Relaxed structures from a DFT study of an O vacancy holding one H in amorphous InGaZnO4 of low density (4.75 g/cm³)

They can include metastable forms and reference structures, such as a clean host or a free molecule. Learned potentials proposed many of the starting structures, and made any amorphous part.

A periodic cell (Ga24HIn24O95Zn24, charge +1), relaxed in r2SCAN:
168
Lattice="13.9141 0 0 0 13.9141 0 0 0 13.9141" pbc="T T T"
O 12.023 2.299 0.015
O 6.203 9.032 0.09
O 3.611 5.836 0.249
Zn 2.314 9.909 0.331
Zn 4.859 1.432 0.361
O 11.045 8.818 0.378
O 6.893 1.564 0.504
In 7.265 7.235 0.55
In 11.27 10.921 0.52
O 4.222 13.546 0.573
O 6.868 12.277 0.715
O 0.297 5.697 0.937
O 1.513 8.268 0.895
In 13.348 8.384 0.874
O 13.192 10.472 1.158
Zn 9.324 4.906 1.281
O 11.267 4.446 1.42
Zn 2.189 6.51 1.412
H 8.39 10.296 1.421
O 4.891 3.174 1.541
O 8.969 6.733 1.724
Ga 5.313 12.591 1.673
Zn 5.373 9.054 1.807
O 10.995 0.575 1.944
Zn 6.705 2.679 2.098
Zn 10.441 7.896 2.109
O 2.192 10.945 2.141
Zn 12.777 5.512 2.189
In 11.555 2.54 2.34
O 10.553 11.775 2.34
O 6.254 7.34 2.421
O 8.01 4.19 2.517
O 12.311 7.451 2.458
O 5.062 10.92 2.681
O 3.838 8.483 2.81
Ga 9.056 10.713 2.802
In 0.267 11.213 2.822
Zn 4.093 4.079 3.018
O 2.86 5.654 3.075
Ga 11.473 13.181 3.14
Zn 7.54 6.058 3.195
O 13.352 13.052 3.157
Ga 3.322 10.16 3.349
O 5.708 13.385 3.318
O 13.334 2.438 3.351
O 9.9 9.23 3.419
O 7.033 2.044 3.905
O 10.116 2.651 3.922
In 4.668 6.958 3.958
Ga 8.406 3.292 4.105
O 12.5 5.186 4.062
O 7.957 11.436 4.07
Ga 6.154 11.741 4.056
O 5.627 5.106 4.183
O 3.933 2.804 4.512
Zn 12.616 7.105 4.465
Ga 1.816 5.79 4.64
O 0.708 7.267 4.628
O 13.833 10.205 4.585
In 13.578 0.752 4.655
In 5.345 1.198 4.749
O 8.446 6.752 4.708
O 11.555 0.01 4.824
Ga 13.25 3.71 4.778
O 2.762 9.797 5.038
O 1.073 4.212 5.161
In 9.547 8.353 5.236
Ga 1.124 8.946 5.215
O 1.414 1.033 5.596
O 5.434 11.019 5.576
In 10.672 1.69 5.699
Zn 2.22 2.726 5.697
O 8.216 4.172 5.673
O 3.349 6.119 5.652
O 11.479 7.903 5.772
O 4.287 13.692 5.781
O 12.573 2.442 5.945
In 4.665 4.314 5.938
O 5.7 7.486 5.858
Zn 8.39 11.436 6.019
In 7.325 6.078 6.267
O 8.174 9.487 6.348
Zn 13.819 11.342 6.266
O 1.55 12.159 6.507
In 5.951 9.345 6.748
Zn 2.515 13.799 6.69
O 5.74 2.036 6.789
Ga 5.298 12.534 6.762
O 7.085 12.804 6.793
O 9.054 1.492 6.891
O 9.8 12.375 6.86
Zn 3.932 7.179 7.131
O 1.014 9.122 7.057
In 7.532 2.962 7.172
O 3.283 3.398 7.215
Zn 11.997 8.911 7.249
In 2.699 10.602 7.266
O 12.419 10.804 7.316
O 6.084 4.818 7.443
O 4.022 9.042 7.644
O 8.553 6.808 7.855
In 8.585 13.679 7.977
Ga 4.34 2.188 8.083
O 4.189 11.888 8.058
Zn 8.505 8.754 8.261
O 3.392 0.676 8.426
In 10.86 11.514 8.413
O 10.284 9.369 8.545
O 8.607 3.75 8.738
O 6.754 9.48 8.685
O 4.055 6.573 8.922
Ga 0.622 9.112 8.869
O 12.831 8.483 9.034
Ga 8.618 5.553 9.177
O 1.515 10.72 9.216
O 7.717 0.824 9.584
O 5.141 2.962 9.598
In 5.261 5.118 9.612
O 9.66 12.768 9.605
In 4.168 13.224 9.747
Zn 3.602 8.164 9.83
O 6.125 12.263 9.75
Ga 5.867 10.458 9.922
Ga 11.449 9.17 10.026
Zn 8.11 2.596 10.107
O 1.598 8.116 10.058
O 7.116 5.779 10.253
O 4.111 10.004 10.472
O 11.493 10.926 10.479
O 9.744 5.378 10.64
Ga 2.38 10.758 10.831
Ga 7.042 13.487 10.759
O 5.428 0.432 11.22
Ga 5.423 2.294 11.31
O 10.905 8.046 11.331
O 2.977 12.469 11.282
Zn 11.264 6.185 11.35
In 9.99 12.014 11.49
O 4.541 5.058 11.622
O 6.403 9.996 11.639
O 7.167 3.06 11.687
Ga 1.133 8.152 11.844
In 8.102 5.367 12.042
O 3.849 7.932 11.962
O 1.542 6.273 12.113
O 7.948 12.598 12.094
O 1.583 9.901 12.277
Ga 3.372 6.226 12.38
O 12.348 5.078 12.472
Ga 4.837 9.375 12.46
O 13.427 7.733 12.737
O 4.432 2.549 12.795
O 8.594 7.351 12.837
Ga 9.941 8.559 12.804
O 9.42 10.361 12.827
Zn 3.738 12.492 13
O 9.217 0.906 13.079
Ga 0 5.927 13.082
O 11.249 12.52 13.119
Zn 8.209 2.531 13.276
O 9.47 4.098 13.332
In 7.389 10.769 13.282
Ga 11.345 3.918 13.502
O 4.018 10.633 13.569
In 5.001 4.365 13.671
O 6.862 5.311 13.735
In 11.063 0.516 13.794
Zn 7.756 13.799 13.844

A periodic cell (Ga24HIn24O95Zn24, charge +1), relaxed in HSE06:
168
Lattice="13.9141 0 0 0 13.9141 0 0 0 13.9141" pbc="T T T"
O 6.219 9.033 0.091
O 3.579 5.799 0.236
Zn 2.296 9.883 0.338
Zn 4.84 1.44 0.359
O 11.024 8.873 0.363
O 6.88 1.56 0.5
In 7.268 7.229 0.534
In 11.303 10.94 0.549
O 4.21 13.543 0.576
O 6.84 12.264 0.68
O 0.29 5.647 0.931
O 1.498 8.248 0.928
In 13.352 8.393 0.886
O 13.208 10.472 1.186
Zn 9.335 4.894 1.275
O 11.271 4.401 1.411
Zn 2.161 6.464 1.41
H 8.442 10.392 1.397
O 4.885 3.187 1.534
O 8.975 6.724 1.7
Ga 5.312 12.598 1.67
Zn 5.419 9.062 1.83
O 11.055 0.573 1.934
Zn 6.697 2.681 2.092
Zn 10.428 7.924 2.078
O 2.196 10.935 2.146
Zn 12.757 5.508 2.179
In 11.566 2.529 2.35
O 6.274 7.328 2.406
O 12.297 7.449 2.429
O 10.606 11.782 2.374
O 8.02 4.183 2.515
O 5.073 10.932 2.688
O 3.887 8.493 2.841
Ga 9.077 10.757 2.808
In 0.291 11.228 2.835
Zn 4.086 4.078 3.024
O 2.853 5.658 3.09
Zn 7.575 6.068 3.183
O 13.392 13.063 3.183
Ga 11.518 13.197 3.154
Ga 3.337 10.161 3.348
O 5.71 13.394 3.31
O 13.332 2.455 3.366
O 9.858 9.231 3.398
O 7.025 2.042 3.901
O 10.115 2.629 3.918
In 4.688 6.955 3.963
Ga 8.406 3.277 4.095
O 12.497 5.197 4.061
O 7.971 11.468 4.072
Ga 6.167 11.761 4.052
O 5.607 5.105 4.184
O 3.937 2.808 4.527
Zn 12.614 7.111 4.463
O 0.709 7.283 4.644
O 13.841 10.222 4.585
In 13.599 0.782 4.66
Ga 1.822 5.811 4.655
O 8.454 6.743 4.719
O 11.59 0.042 4.827
In 5.342 1.214 4.759
Ga 13.251 3.736 4.79
O 2.749 9.831 5.026
O 1.07 4.237 5.174
In 9.533 8.359 5.211
Ga 1.13 8.964 5.218
O 1.417 1.045 5.609
O 5.482 11.039 5.582
In 10.689 1.707 5.702
Zn 2.215 2.746 5.713
O 8.213 4.161 5.658
O 3.358 6.134 5.656
O 11.459 7.931 5.75
O 5.724 7.49 5.85
O 4.318 13.698 5.786
In 4.661 4.33 5.94
O 12.571 2.474 5.952
Zn 8.387 11.445 6.036
In 7.331 6.073 6.268
O 8.184 9.483 6.339
Zn 13.818 11.343 6.274
O 1.549 12.158 6.542
In 5.962 9.348 6.732
Zn 2.527 13.793 6.689
O 5.753 2.038 6.798
Ga 5.318 12.54 6.777
O 9.08 1.495 6.893
O 9.815 12.359 6.884
O 7.103 12.801 6.854
Zn 3.943 7.2 7.136
O 1.031 9.121 7.059
In 7.542 2.956 7.152
O 3.299 3.408 7.216
Zn 11.965 8.914 7.254
In 2.698 10.609 7.284
O 12.427 10.8 7.337
O 6.085 4.823 7.424
O 4.04 9.069 7.595
O 8.536 6.793 7.865
In 8.633 13.684 7.984
Ga 4.349 2.197 8.085
O 4.174 11.916 8.05
Zn 8.5 8.747 8.255
O 3.402 0.69 8.434
In 10.888 11.521 8.431
O 10.276 9.381 8.557
O 8.587 3.734 8.729
O 6.749 9.497 8.668
O 4.07 6.581 8.922
Ga 0.61 9.101 8.86
O 12.819 8.474 9.029
Ga 8.599 5.531 9.174
O 1.504 10.697 9.225
O 7.728 0.791 9.579
O 5.133 2.98 9.599
In 5.251 5.12 9.618
O 9.746 12.813 9.613
O 6.069 12.242 9.787
In 4.138 13.226 9.752
Zn 3.567 8.124 9.878
Ga 5.834 10.434 9.914
Ga 11.443 9.163 10.025
Zn 8.121 2.563 10.098
O 1.561 8.096 10.062
O 7.107 5.754 10.259
O 4.082 9.973 10.462
O 11.491 10.911 10.491
O 9.728 5.365 10.632
Ga 7.011 13.477 10.746
Ga 2.366 10.743 10.836
O 5.414 0.446 11.189
Ga 5.42 2.3 11.301
Zn 11.258 6.167 11.322
O 10.916 8.034 11.333
O 2.963 12.453 11.281
In 9.991 12.008 11.485
O 4.512 5.055 11.614
O 6.367 9.982 11.634
O 7.172 3.036 11.672
Ga 1.093 8.139 11.842
In 8.106 5.37 12.039
O 3.844 7.91 11.981
O 1.514 6.268 12.112
O 7.946 12.607 12.07
O 1.561 9.878 12.274
Ga 3.341 6.207 12.379
O 12.336 5.068 12.467
Ga 4.826 9.356 12.473
O 4.436 2.557 12.787
O 8.608 7.34 12.839
O 13.417 7.72 12.773
Ga 9.933 8.574 12.783
O 9.371 10.349 12.756
Zn 3.702 12.473 13.017
O 9.228 0.894 13.123
Ga 13.897 5.908 13.088
O 11.227 12.507 13.135
In 7.375 10.776 13.24
Zn 8.205 2.514 13.262
O 9.47 4.089 13.326
Ga 11.343 3.891 13.486
O 3.991 10.61 13.561
In 4.989 4.366 13.66
O 6.84 5.324 13.702
In 11.08 0.51 13.788
Zn 7.748 13.794 13.847
O 12.038 2.279 13.883

A periodic cell (Ga24HIn24O95Zn24, net moment 1 μB), relaxed in r2SCAN:
168
Lattice="13.9141 0 0 0 13.9141 0 0 0 13.9141" pbc="T T T"
Zn 7.835 13.8 0.028
O 12.086 2.334 0.061
O 3.609 5.873 0.322
O 11.128 8.827 0.312
Zn 2.258 9.888 0.27
Zn 4.903 1.461 0.375
O 6.927 1.571 0.539
In 7.312 7.459 0.526
In 11.284 10.948 0.573
O 4.313 13.549 0.565
H 7.676 9.437 0.692
In 13.371 8.412 0.789
O 6.97 12.279 0.814
O 0.219 5.596 0.912
O 1.538 8.174 0.862
O 13.243 10.495 1.139
Zn 9.222 4.942 1.166
Zn 4.456 7.528 1.194
O 11.212 4.47 1.431
Zn 1.976 6.339 1.474
O 4.958 3.231 1.584
O 8.96 6.759 1.706
Ga 5.363 12.598 1.72
O 11.111 0.608 2.01
Zn 10.438 7.935 2.009
O 2.23 10.851 2.067
Zn 6.749 2.658 2.151
Zn 12.69 5.56 2.185
O 6.095 6.986 2.282
In 11.602 2.598 2.374
O 12.312 7.511 2.415
O 8.074 4.148 2.527
O 10.768 11.793 2.499
O 5.053 11.01 2.747
O 3.765 8.289 2.809
Ga 9.102 10.967 2.802
In 0.35 11.24 2.789
Zn 4.121 4.088 3.072
O 2.781 5.535 3.068
Zn 7.536 6.002 3.114
O 9.651 9.278 3.196
Ga 3.471 10.066 3.192
O 13.516 13.109 3.228
Ga 11.642 13.247 3.221
O 13.378 2.51 3.407
O 5.759 13.448 3.358
O 7.086 2.078 3.978
O 10.182 2.653 3.972
Ga 8.48 3.31 4.133
O 12.521 5.262 4.082
In 4.806 7.01 4.07
O 7.961 11.523 4.121
Ga 6.128 11.761 4.096
O 5.67 5.104 4.303
Zn 12.644 7.205 4.422
O 0.008 10.219 4.544
O 3.953 2.812 4.568
O 8.36 6.811 4.638
O 0.74 7.301 4.611
In 13.677 0.836 4.716
Ga 1.842 5.818 4.655
In 5.379 1.217 4.776
Ga 13.268 3.794 4.823
O 11.688 0.061 4.911
O 2.896 9.793 4.936
In 9.459 8.446 5.072
Ga 1.252 8.978 5.142
O 1.08 4.279 5.272
O 3.392 6.154 5.645
O 11.411 8.058 5.618
O 1.479 1.093 5.703
O 8.325 4.203 5.704
O 5.513 11.056 5.675
In 10.746 1.726 5.757
Zn 2.241 2.802 5.777
O 4.356 13.716 5.843
O 5.755 7.529 5.948
O 12.622 2.53 6.008
In 4.703 4.314 6.002
Zn 8.399 11.494 6.072
Zn 13.903 11.355 6.205
In 7.379 6.083 6.263
O 8.192 9.526 6.363
O 1.629 12.182 6.492
Zn 2.584 13.818 6.737
O 5.772 2.081 6.828
Ga 5.362 12.57 6.839
O 9.114 1.523 6.936
In 6.001 9.389 6.853
O 9.838 12.417 6.889
O 7.141 12.838 6.936
O 1.11 9.174 6.992
Zn 3.989 7.176 7.144
Zn 11.945 9 7.142
In 7.583 2.987 7.176
In 2.773 10.624 7.234
O 12.464 10.872 7.232
O 3.322 3.438 7.295
O 6.151 4.839 7.48
O 4.053 9.042 7.691
O 8.598 6.817 7.856
Ga 4.383 2.209 8.139
O 4.233 11.902 8.107
In 8.673 13.726 8.053
Zn 8.575 8.762 8.251
In 10.971 11.592 8.407
O 3.45 0.691 8.482
O 10.324 9.453 8.517
O 8.634 3.752 8.768
Ga 0.65 9.12 8.795
O 6.829 9.486 8.787
O 4.083 6.556 8.934
O 12.842 8.527 8.88
Ga 8.651 5.564 9.18
O 1.603 10.691 9.199
In 5.315 5.141 9.648
O 9.869 12.912 9.633
O 7.742 0.811 9.658
O 5.158 2.996 9.658
Zn 3.518 8.176 9.726
In 4.212 13.219 9.796
O 6.138 12.216 9.902
O 1.547 8.049 9.968
Ga 11.528 9.208 9.961
Zn 8.128 2.602 10.134
Ga 5.949 10.403 10.088
O 7.162 5.808 10.269
O 11.604 10.961 10.432
O 4.157 9.899 10.546
O 9.784 5.407 10.627
Ga 7.058 13.492 10.85
Ga 2.392 10.757 10.852
O 5.445 0.46 11.269
Zn 11.309 6.208 11.321
O 11.008 8.073 11.267
O 3.024 12.447 11.306
Ga 5.454 2.32 11.366
In 10.121 12.069 11.492
O 7.194 3.062 11.714
O 4.659 5.159 11.704
Ga 1.317 8.088 11.817
O 6.384 9.947 11.835
O 1.519 6.006 12.032
O 3.325 7.936 11.987
In 8.161 5.434 12.059
O 8.031 12.612 12.138
O 1.493 9.94 12.237
Ga 3.313 6.147 12.39
O 12.331 5.072 12.458
Ga 4.698 9.233 12.451
O 13.562 7.694 12.69
Ga 10.027 8.603 12.728
O 9.554 10.405 12.733
O 8.696 7.386 12.808
O 4.492 2.647 12.856
Ga 0.008 5.872 13.037
Zn 3.795 12.425 13.043
O 9.278 0.92 13.192
O 11.344 12.557 13.153
Zn 8.237 2.533 13.293
O 9.508 4.081 13.28
In 7.518 10.781 13.335
Ga 11.36 3.927 13.522
O 3.988 10.574 13.539
O 5.489 8.049 13.621
In 5.161 4.452 13.735
O 7.043 5.326 13.818
In 11.145 0.537 13.858

A periodic cell (Ga24HIn24O95Zn24, net moment 1 μB), relaxed in HSE06:
168
Lattice="13.9141 0 0 0 13.9141 0 0 0 13.9141" pbc="T T T"
O 12.095 2.308 0.014
Zn 7.819 13.798 0.032
O 3.608 5.876 0.318
O 11.106 8.882 0.297
Zn 2.232 9.881 0.278
Zn 4.884 1.472 0.374
O 6.909 1.573 0.537
In 7.311 7.455 0.507
In 11.295 10.97 0.62
O 4.292 13.554 0.573
H 7.716 9.444 0.672
In 13.363 8.428 0.791
O 6.933 12.268 0.78
O 0.214 5.556 0.899
O 1.515 8.17 0.885
Zn 9.257 4.936 1.177
Zn 4.474 7.507 1.21
O 13.243 10.499 1.17
O 11.23 4.423 1.423
Zn 1.956 6.316 1.466
O 4.943 3.249 1.57
O 8.967 6.757 1.683
Ga 5.353 12.603 1.717
O 11.176 0.598 2.002
Zn 10.425 7.965 1.987
Zn 6.735 2.68 2.138
O 2.224 10.842 2.08
Zn 12.684 5.557 2.173
O 6.126 7.002 2.286
In 11.615 2.581 2.381
O 12.302 7.507 2.383
O 8.086 4.148 2.524
O 10.804 11.797 2.554
O 3.798 8.287 2.83
O 5.042 11.022 2.753
Ga 9.124 10.975 2.802
In 0.363 11.248 2.807
Zn 4.101 4.09 3.072
O 2.746 5.521 3.067
Zn 7.572 6.018 3.103
O 9.643 9.279 3.206
Ga 3.474 10.06 3.196
Ga 11.675 13.258 3.245
O 13.545 13.112 3.265
O 13.376 2.522 3.426
O 5.758 13.448 3.353
O 7.071 2.08 3.964
O 10.179 2.63 3.962
Ga 8.477 3.292 4.12
O 12.522 5.27 4.075
In 4.843 7.022 4.08
O 7.969 11.532 4.107
Ga 6.137 11.766 4.085
O 5.645 5.106 4.29
Zn 12.641 7.209 4.417
O 0.021 10.23 4.55
O 3.959 2.813 4.575
O 0.741 7.313 4.631
In 13.691 0.862 4.724
Ga 1.85 5.835 4.662
O 8.371 6.805 4.654
In 5.377 1.225 4.776
Ga 13.272 3.82 4.836
O 11.715 0.099 4.92
O 2.891 9.806 4.931
In 9.454 8.445 5.069
Ga 1.259 8.989 5.152
O 1.078 4.301 5.286
O 3.405 6.169 5.638
O 11.399 8.067 5.611
O 1.475 1.105 5.72
O 8.319 4.189 5.686
O 5.559 11.067 5.678
In 10.759 1.751 5.761
Zn 2.237 2.819 5.794
O 4.379 13.721 5.844
O 5.781 7.536 5.946
O 12.613 2.569 6.019
In 4.707 4.325 5.993
Zn 8.393 11.5 6.072
Zn 13.906 11.351 6.216
In 7.393 6.077 6.269
O 8.201 9.52 6.36
O 1.632 12.176 6.527
Zn 2.594 13.813 6.733
O 5.786 2.083 6.831
In 6.008 9.393 6.848
Ga 5.379 12.575 6.841
O 9.137 1.523 6.935
O 9.844 12.396 6.906
O 1.123 9.173 7.001
O 7.154 12.838 6.97
Zn 4 7.19 7.144
In 7.592 2.98 7.157
Zn 11.93 8.998 7.15
O 12.466 10.867 7.244
O 3.344 3.45 7.29
In 2.77 10.628 7.266
O 6.154 4.843 7.457
O 4.066 9.059 7.667
O 8.587 6.803 7.869
In 8.709 13.723 8.05
Ga 4.395 2.22 8.136
O 4.226 11.926 8.096
Zn 8.571 8.758 8.251
In 10.988 11.588 8.416
O 3.466 0.704 8.485
O 10.321 9.453 8.53
O 8.618 3.737 8.756
Ga 0.645 9.104 8.795
O 6.821 9.496 8.781
O 4.104 6.565 8.932
O 12.839 8.519 8.882
Ga 8.634 5.541 9.181
O 1.597 10.669 9.211
O 7.763 0.78 9.649
O 9.92 12.927 9.634
O 5.151 3.013 9.658
In 5.306 5.142 9.657
Zn 3.499 8.153 9.753
In 4.196 13.222 9.795
O 6.102 12.204 9.92
O 1.528 8.033 9.975
Ga 11.528 9.201 9.964
Zn 8.149 2.57 10.125
Ga 5.929 10.392 10.087
O 7.155 5.777 10.278
O 11.611 10.951 10.431
O 4.138 9.886 10.544
O 9.77 5.388 10.622
Ga 7.045 13.48 10.835
Ga 2.382 10.752 10.861
O 5.442 0.467 11.235
Zn 11.306 6.189 11.292
O 11.02 8.06 11.268
O 3.009 12.447 11.296
Ga 5.459 2.318 11.353
In 10.124 12.055 11.48
O 7.205 3.03 11.698
O 4.628 5.162 11.699
Ga 1.298 8.083 11.821
O 6.353 9.958 11.839
O 1.503 6.009 12.038
O 3.313 7.935 11.997
In 8.167 5.436 12.061
O 8.033 12.629 12.124
O 1.469 9.93 12.231
Ga 3.293 6.149 12.394
O 12.323 5.061 12.451
Ga 4.682 9.239 12.464
O 9.496 10.383 12.626
O 13.558 7.686 12.717
Ga 10.018 8.614 12.706
O 4.498 2.651 12.84
O 8.707 7.375 12.807
Ga 13.908 5.861 13.038
Zn 3.756 12.433 13.051
O 9.286 0.918 13.248
O 11.314 12.537 13.169
Zn 8.234 2.522 13.288
O 9.509 4.079 13.286
In 7.518 10.783 13.311
Ga 11.363 3.9 13.506
O 3.942 10.577 13.524
O 5.49 8.079 13.642
In 5.144 4.452 13.716
O 7.013 5.335 13.783
In 11.155 0.524 13.854

A periodic cell (Ga24HIn24O95Zn24, charge -1), relaxed in r2SCAN:
168
Lattice="13.9141 0 0 0 13.9141 0 0 0 13.9141" pbc="T T T"
Zn 7.783 13.76 0.113
In 11.179 0.301 0.224
O 12.047 2.169 0.248
O 11.075 8.797 0.183
Zn 2.209 9.888 0.235
Zn 4.843 1.464 0.332
O 3.592 5.904 0.301
O 6.838 1.555 0.517
In 7.33 7.438 0.462
O 4.194 13.571 0.529
H 7.717 9.434 0.593
In 13.254 8.522 0.698
In 10.909 10.931 0.667
O 6.812 12.246 0.696
O 1.422 8.202 0.811
O 0.258 5.509 0.915
Zn 9.299 4.873 1.212
Zn 4.482 7.541 1.165
O 12.962 10.558 1.245
O 4.902 3.241 1.55
O 11.251 4.352 1.512
Zn 1.949 6.398 1.468
O 8.958 6.694 1.643
Ga 5.259 12.604 1.663
Zn 10.412 7.911 1.903
O 2.084 10.834 2.043
Zn 6.702 2.676 2.108
Zn 12.7 5.551 2.156
O 11.41 0.307 2.304
O 6.122 7.021 2.251
O 12.291 7.503 2.311
In 11.644 2.436 2.476
O 8.059 4.129 2.511
O 4.941 11.025 2.673
O 3.743 8.295 2.76
In 0.204 11.165 2.838
Ga 9.41 11.043 2.853
O 2.792 5.562 3.033
Zn 4.112 4.109 3.059
Zn 7.559 6.016 3.085
O 9.562 9.211 3.051
Ga 3.385 10.072 3.136
O 5.715 13.442 3.291
O 13.386 2.512 3.575
Ga 11.598 13.145 3.841
O 7.046 2.075 3.932
O 7.909 11.427 3.926
O 10.16 2.597 3.985
In 4.839 7.046 4.034
Ga 6.116 11.725 3.979
O 13.498 12.838 3.977
Ga 8.455 3.277 4.107
O 12.539 5.344 4.06
O 10.614 11.695 4.057
O 5.673 5.114 4.247
Zn 12.663 7.303 4.327
O 0.763 7.307 4.535
O 3.941 2.847 4.575
Ga 1.883 5.858 4.626
O 8.429 6.786 4.61
O 13.858 10.074 4.561
In 5.355 1.222 4.742
Ga 13.283 3.93 4.873
O 2.868 9.818 4.888
In 13.677 0.964 5.011
In 9.479 8.495 4.962
Ga 1.263 8.952 5.166
O 11.736 0.323 5.319
O 1.121 4.34 5.284
O 11.425 8.116 5.539
O 3.434 6.205 5.615
O 5.497 11.07 5.581
O 8.364 4.173 5.687
Zn 2.276 2.892 5.849
Zn 8.558 11.582 5.793
O 4.342 13.741 5.818
O 1.489 1.201 5.945
In 10.737 2.039 5.933
O 5.819 7.55 5.894
Zn 13.824 11.606 5.878
In 4.74 4.36 5.978
O 12.589 2.856 6.187
In 7.452 6.108 6.251
O 8.239 9.574 6.274
O 1.624 12.191 6.465
Ga 5.395 12.574 6.75
O 5.76 2.111 6.796
In 6.079 9.44 6.765
O 7.172 12.865 6.798
Zn 2.611 13.795 6.785
O 9.844 12.403 6.893
O 9.086 1.553 6.987
O 1.295 8.998 7.007
Zn 12.014 9.142 6.988
Zn 4.018 7.268 7.1
In 7.561 3.009 7.182
In 2.771 10.634 7.184
O 12.61 10.974 7.177
O 3.385 3.533 7.339
O 6.197 4.872 7.449
O 4.145 9.117 7.629
O 8.623 6.832 7.878
O 4.241 11.956 8.035
In 8.672 13.682 8.019
Ga 4.409 2.241 8.136
Zn 8.63 8.817 8.155
O 10.376 9.497 8.406
In 11.069 11.627 8.351
O 3.472 0.735 8.505
O 12.859 8.537 8.744
Ga 0.666 9.108 8.737
O 6.874 9.506 8.726
O 8.656 3.769 8.752
O 4.118 6.596 8.884
Ga 8.671 5.576 9.201
O 1.611 10.679 9.153
O 7.761 0.78 9.637
O 5.243 3.009 9.643
In 5.32 5.165 9.626
O 9.958 12.94 9.601
Zn 3.491 8.162 9.72
In 4.241 13.212 9.758
Ga 11.545 9.168 9.851
O 6.158 12.201 9.874
O 1.523 8.042 9.956
Ga 5.942 10.379 10.018
Zn 8.168 2.577 10.087
O 7.176 5.76 10.289
O 11.659 10.914 10.365
O 4.141 9.889 10.497
O 9.806 5.333 10.645
Ga 2.373 10.745 10.812
Ga 7.076 13.471 10.842
O 11 7.999 11.132
O 5.462 0.443 11.25
Ga 5.516 2.3 11.346
O 3.021 12.436 11.25
Zn 11.323 6.139 11.374
In 10.191 12.037 11.432
O 7.282 2.977 11.719
O 4.621 5.18 11.668
Ga 1.266 8.08 11.795
O 6.347 9.957 11.782
O 1.49 6.014 12.031
O 3.295 7.954 11.974
In 8.191 5.338 12.071
O 8.091 12.666 12.136
O 1.444 9.939 12.195
Ga 3.287 6.168 12.374
Ga 4.68 9.243 12.421
O 12.324 4.98 12.536
O 9.482 10.34 12.52
Ga 10.011 8.566 12.583
O 8.705 7.323 12.743
O 13.501 7.654 12.654
O 4.498 2.656 12.795
Zn 3.757 12.427 12.998
Ga 13.91 5.854 13.068
O 11.35 12.467 13.136
O 9.545 3.999 13.324
In 7.516 10.783 13.254
Zn 8.265 2.459 13.351
O 3.928 10.572 13.502
O 9.316 0.883 13.635
Ga 11.394 3.792 13.618
O 5.498 8.064 13.583
In 5.123 4.46 13.701
O 7.011 5.301 13.784
